Relaxed surfaces of SNb4Se (P4mm)

Miller indices refer to the conventional cell with roughly a = 3.3 Å, c = 9.5 Å. A slab's termination, or an adsorbate's site, needn't be the most stable one. Unless it was free, the lattice is the bulk crystal's, which may come from another functional.

A (001) slab (8 Nb, 2 S and 2 Se atoms), relaxed in r2SCAN with the first 5 atoms held:
12
Lattice="3.3703 0 0 0 3.3703 0 0 0 31.6143" pbc="T T F"
Nb 0 0 13.212
Se 1.685 1.685 14.4
S 0 0 17.214
Nb 1.685 1.685 18.115
Nb 0 0 19.849
S 0 0 7.375
Nb 1.685 1.685 8.316
Nb 0 0 10.028
Nb 1.685 1.685 11.545
Nb 1.685 1.685 21.369
Nb 0 0 23.02
Se 1.685 1.685 24.221
